Relaxed surfaces of CaSnO3 (Cmcm)

Miller indices refer to the conventional cell with roughly a = 3.2 Å, b = 10.1 Å, c = 7.6 Å. A slab's termination, or an adsorbate's site, needn't be the most stable one. Unless it was free, the lattice is the bulk crystal's, which may come from another functional.

A (130) slab (10 Ca, 30 O and 10 Sn atoms), relaxed in r2SCAN:
50
Lattice="6.9817 0 0 0 7.5341 0 0 0 25.3696" pbc="T T F"
O 0.057 1.884 7.295
Ca 4.626 1.884 7.577
O 2.683 0.381 7.902
O 2.683 3.386 7.902
Sn 0.704 0.098 8.103
Sn 0.704 3.669 8.103
O 5.632 4.084 8.278
O 1.244 5.651 8.263
Ca 3.664 5.651 8.274
O 5.632 7.217 8.278
O 4.961 1.884 9.833
Ca 2.657 1.884 9.882
O 0.622 0.421 10.136
O 0.622 3.346 10.136
Sn 5.544 3.776 10.362
Sn 5.544 7.525 10.362
O 3.522 4.203 10.628
O 3.522 7.099 10.628
Ca 1.559 5.651 10.794
O 6.211 5.651 10.855
Ca 0.533 1.884 12.196
O 2.861 1.884 12.161
O 5.523 0.419 12.426
O 5.523 3.348 12.426
Sn 3.48 0 12.685
Sn 3.48 3.767 12.685
O 1.437 4.186 12.944
O 1.437 7.116 12.944
O 4.099 5.651 13.209
Ca 6.427 5.651 13.174
O 0.749 1.884 14.515
Ca 5.401 1.884 14.576
O 3.438 0.435 14.742
O 3.438 3.332 14.742
Sn 1.416 0.009 15.007
Sn 1.416 3.758 15.007
O 6.338 4.188 15.233
O 6.338 7.113 15.233
O 1.999 5.651 15.537
Ca 4.303 5.651 15.488
O 1.327 0.317 17.092
Ca 3.296 1.884 17.096
O 5.716 1.884 17.106
O 1.327 3.45 17.092
Sn 6.255 3.865 17.267
Sn 6.255 7.436 17.267
O 4.277 4.148 17.467
O 4.277 7.153 17.467
Ca 2.334 5.651 17.793
O 6.902 5.651 18.075

A (011) slab (8 Ca, 24 O and 8 Sn atoms), relaxed in r2SCAN:
40
Lattice="3.1239 0 0 0 12.8026 0 0 0 26.422" pbc="T T F"
O 0 5.653 7.601
O 1.562 2.873 7.712
O 0 9.203 7.985
Ca 1.562 6.85 8.428
Sn 0 3.914 8.526
Sn 1.562 10.37 8.6
O 0 11.809 8.591
Ca 1.562 0.94 8.884
O 1.562 4.739 9.819
O 0 2.164 9.878
O 0 7.447 10.378
O 1.562 10.064 10.569
O 1.562 0.293 11.344
Sn 1.562 8.162 11.523
Ca 0 4.92 11.606
Sn 0 1.695 11.835
Ca 0 11.293 11.821
O 1.562 2.992 12.282
O 1.562 6.431 12.593
O 0 9.028 12.682
O 1.562 11.396 13.74
O 0 1.191 13.829
O 0 4.63 14.14
Sn 1.562 5.927 14.587
Ca 1.562 9.131 14.601
Ca 1.562 2.701 14.816
Sn 0 12.262 14.899
O 0 7.329 15.078
O 0 10.361 15.853
O 1.562 0.175 16.044
O 1.562 5.457 16.544
O 0 2.883 16.603
Ca 0 6.681 17.538
O 1.562 8.615 17.831
Sn 0 10.054 17.822
Sn 1.562 3.708 17.896
Ca 0 0.772 17.994
O 1.562 11.221 18.437
O 0 4.748 18.71
O 1.562 1.969 18.821

A (131) slab (10 Ca, 30 O and 10 Sn atoms), relaxed in r2SCAN with the first 19 atoms held:
50
Lattice="6.9817 0 0 2.0967 7.882 0 0 0 25.4665" pbc="T T F"
Ca 5.7 3.885 11.149
O 4.835 6.317 11.077
O 3.388 3.881 11.162
Sn 2.788 5.841 11.197
O 2.188 7.801 11.231
Ca 6.858 7.797 11.244
O 7.723 5.364 11.316
O 2.738 1.232 11.937
Sn 0.692 1.56 12.303
O 5.627 1.887 12.67
O 2.738 5.637 13.291
O 1.292 3.2 13.376
Ca 3.604 3.204 13.363
Sn 7.673 5.16 13.41
O 7.073 7.12 13.444
O 5.627 4.684 13.529
Ca 4.761 7.116 13.457
O 0.642 0.552 14.151
Sn 5.577 0.879 14.517
O 6.126 2.039 7.187
Sn 4.716 2.955 8.044
O 2.783 3.289 8.288
O 5.568 4.653 8.7
Ca 7.946 4.86 8.783
O 2.208 0.598 8.906
Ca 6.823 0.575 8.867
O 6.923 6.959 8.966
O 2.901 6.115 9.103
Sn 4.949 6.599 9.068
O 4.754 1.952 9.821
Sn 2.695 2.215 10.09
O 0.692 2.561 10.421
O 3.553 1.239 14.838
Ca 1.469 2.522 15.526
O 7.598 4.948 15.519
O 6.147 2.499 15.604
Sn 5.558 4.475 15.615
O 3.538 3.993 15.7
O 5.017 6.45 15.76
Ca 2.707 6.513 15.963
O 7.548 7.786 16.497
Sn 3.41 0.349 16.683
O 1.46 0.58 16.921
Ca 6.506 1.782 17.749
O 5.492 4.193 17.71
O 1.424 3.194 17.819
Sn 3.41 3.726 17.756
Ca 7.554 5.225 17.885
O 4.082 1.796 17.996
O 2.758 5.563 18.094

A (132) slab (12 Ca, 36 O and 12 Sn atoms), relaxed in r2SCAN:
60
Lattice="6.9817 0 0 -2.7883 8.8438 0 0 0 25.9545" pbc="T T F"
O 3.544 2.333 7.298
O -0.548 7.854 7.373
Ca 5.737 2.616 7.645
O 0.832 3.508 8.08
Sn 2.911 3.983 8.185
O 4.877 4.559 8.227
Sn -2.163 8.335 8.272
O 2.908 8.698 8.259
O 2.243 5.878 8.445
Ca -0.09 5.805 8.451
Ca 3.521 0.556 8.608
O 1.396 0.931 9.413
O 4.752 6.941 9.692
O 5.708 2.312 9.966
Sn 2.71 7.127 10.001
Sn 0.754 2.813 10.074
O 2.757 3.315 10.128
O 0.711 7.442 10.331
O 0.114 4.712 10.527
Ca 4.798 4.684 10.605
O 3.377 8.53 11.336
Ca -1.179 8.66 11.488
O 2.693 5.782 11.575
Sn 5.499 1.533 11.886
O 0.629 2.026 11.982
Sn 0.663 6.003 11.991
O 3.485 1.102 12.097
O -1.355 6.226 12.44
O 5.002 3.433 12.535
Ca 2.679 3.413 12.598
O 1.266 7.332 13.42
Ca 3.589 7.352 13.357
O 0.642 4.54 13.515
O 5.572 0.82 13.858
Sn -1.377 4.762 13.963
O -1.343 8.739 13.973
Sn 3.558 0.389 14.069
O 3.575 4.983 14.38
Ca 0.465 2.105 14.467
O 2.891 2.235 14.619
Ca 1.47 6.081 15.35
O -0.827 6.054 15.428
O 5.557 3.323 15.624
O 3.511 7.45 15.827
Sn -1.468 7.952 15.881
Sn 3.559 3.638 15.954
O 0.56 8.454 15.989
O 1.517 3.825 16.262
O 0.679 0.99 16.541
Ca 5.536 1.366 17.346
O 4.025 4.888 17.51
Ca -0.624 4.96 17.504
O 3.361 2.068 17.695
Sn 1.449 2.43 17.683
O 1.392 6.207 17.728
Sn 3.358 6.783 17.769
O -1.545 7.257 17.874
Ca 0.532 8.149 18.309
O -0.165 2.912 18.582
O 2.725 8.433 18.656
